Relaxed crystal structures

V4N5 (I4/m), relaxed in r2SCAN:
{"group": "I4/m", "cell": {"a": 6.382, "c": 3.977}, "sites": [["V", "8h", 0.105, 0.2832, 0], ["N", "2a", 0, 0, 0], ["N", "8h", 0.1932, 0.596, 0]]}

Ti2Mo2N5 (C2/m), relaxed in r2SCAN:
{"group": "I2/m", "cell": {"a": 6.72, "b": 4.134, "c": 6.64, "beta": 91.32}, "sites": [["Mo", "4i", 0.1078, 0, 0.2763], ["Ti", "4i", 0.7103, 0, 0.1014], ["N", "2a", 0, 0, 0], ["N", "4i", 0.1874, 0, 0.6032], ["N", "4i", 0.4125, 0, 0.1935]]}

Ti2Mo2N5 (C2/m), no spin, relaxed in r2SCAN:
{"group": "C2/m", "cell": {"a": 9.338, "b": 4.135, "c": 6.639, "beta": 133.98}, "sites": [["Ti", "4i", 0.2899, 0, 0.3914], ["Mo", "4i", 0.1079, 0, 0.8317], ["N", "2a", 0, 0, 0], ["N", "4i", 0.1873, 0, 0.5841], ["N", "4i", 0.4126, 0, 0.2191]]}

Cr2Ti2N5 (C2/m), relaxed in r2SCAN:
{"group": "I2/m", "cell": {"a": 6.605, "b": 4.06, "c": 6.583, "beta": 90.12}, "sites": [["Cr", "4i", 0.1017, 0, 0.2775], ["Ti", "4i", 0.6978, 0, 0.1033], ["N", "2a", 0, 0, 0], ["N", "4i", 0.1847, 0, 0.6074], ["N", "4i", 0.394, 0, 0.1834]]}

Nb2V2N5 (I41/a), relaxed in r2SCAN:
{"group": "I4_1/a", "origin": 1, "cell": {"a": 9.496, "c": 8.257}, "sites": [["V", "16f", 0.9159, 0.1867, 0.0011], ["Nb", "16f", 0.9069, 0.1958, 0.4953], ["N", "4a", 0, 0, 0], ["N", "4b", 0, 0, 0.5], ["N", "16f", 0.8017, 0.3912, 0.0017], ["N", "16f", 0.7897, 0.3962, 0.4949]]}

MgCr3N4 (Cmmm), relaxed in r2SCAN:
{"group": "Cmmm", "cell": {"a": 8.32, "b": 5.956, "c": 2.891}, "sites": [["Mg", "2a", 0, 0, 0], ["Cr", "2b", 0.5, 0, 0], ["Cr", "4f", 0.25, 0.25, 0.5], ["N", "4g", 0.2552, 0, 0], ["N", "4j", 0, 0.2634, 0.5]]}

LiCr4N5 (I4/m), relaxed in r2SCAN:
{"group": "I4/m", "cell": {"a": 6.464, "c": 4.094}, "sites": [["Li", "2b", 0, 0, 0.5], ["Cr", "8h", 0.1008, 0.2943, 0], ["N", "2a", 0, 0, 0], ["N", "8h", 0.1879, 0.6023, 0]]}

V5N6 (P63/mcm), relaxed in r2SCAN-L:
{"group": "P6_3/mcm", "cell": {"a": 4.855, "c": 9.658}, "sites": [["V", "4d", "1/3", "2/3", 0], ["V", "6g", 0.6768, 0, 0.25], ["N", "12k", 0.3401, 0, 0.1232]]}

MgCr3N4 (P21/m), relaxed in r2SCAN:
{"group": "P2_1/m", "cell": {"a": 8.33, "b": 2.889, "c": 5.967, "beta": 90.22}, "sites": [["Mg", "2e", 0.1237, 0.25, 0.1226], ["Cr", "2e", 0.1233, 0.25, 0.6251], ["Cr", "2e", 0.6265, 0.25, 0.1255], ["Cr", "2e", 0.6268, 0.25, 0.6267], ["N", "2e", 0.8671, 0.25, 0.1405], ["N", "2e", 0.8747, 0.25, 0.6118], ["N", "2e", 0.3807, 0.25, 0.1245], ["N", "2e", 0.3761, 0.25, 0.6238]]}

Ta2N3 (P-4m2), relaxed in r2SCAN-L:
{"group": "P-4m2", "cell": {"a": 2.984, "c": 5.799}, "sites": [["Ta", "2g", 0, 0.5, 0.2437], ["N", "2g", 0, 0.5, 0.86], ["N", "1c", 0.5, 0.5, 0.5]]}

MgCr3N4 (Pm-3m), relaxed in r2SCAN:
{"group": "Pm-3m", "cell": {"a": 4.147}, "sites": [["Mg", "1a", 0, 0, 0], ["Cr", "3c", 0, 0.5, 0.5], ["N", "1b", 0.5, 0.5, 0.5], ["N", "3d", 0.5, 0, 0]]}

LiCr4N5 (C2/m), relaxed in r2SCAN:
{"group": "C2/m", "cell": {"a": 9.516, "b": 2.93, "c": 7.048, "beta": 118.83}, "sites": [["Li", "2a", 0, 0, 0], ["Cr", "4i", 0.2172, 0, 0.8237], ["Cr", "4i", 0.4023, 0, 0.6053], ["N", "2c", 0, 0, 0.5], ["N", "4i", 0.2098, 0, 0.3066], ["N", "4i", 0.3916, 0, 0.1006]]}

LiCr4N5 (R-3m), relaxed in r2SCAN:
{"group": "R-3m", "cell": {"a": 2.954, "c": 35.272}, "sites": [["Li", "3a", 0, 0, 0], ["Cr", "6c", 0, 0, 0.398], ["Cr", "6c", 0, 0, 0.1999], ["N", "6c", 0, 0, 0.2931], ["N", "6c", 0, 0, 0.1017], ["N", "3b", 0, 0, 0.5]]}

LiCr4N5 (P-1), relaxed in r2SCAN:
{"group": "P-1", "cell": {"a": 4.949, "b": 7.67, "c": 5.036, "alpha": 103.1, "beta": 99.93, "gamma": 107.62}, "sites": [["Li", "2i", 0.1946, 0.1967, 0.0976], ["Cr", "1b", 0, 0, 0.5], ["Cr", "1c", 0, 0.5, 0], ["Cr", "2i", 0.6033, 0.1023, 0.8169], ["Cr", "2i", 0.7936, 0.2946, 0.3848], ["Cr", "2i", 0.3985, 0.3991, 0.6951], ["N", "2i", 0.7844, 0.0491, 0.1576], ["N", "2i", 0.4102, 0.1457, 0.461], ["N", "2i", 0.9928, 0.2536, 0.7355], ["N", "2i", 0.6111, 0.3539, 0.0469], ["N", "2i", 0.1982, 0.4578, 0.3561]]}
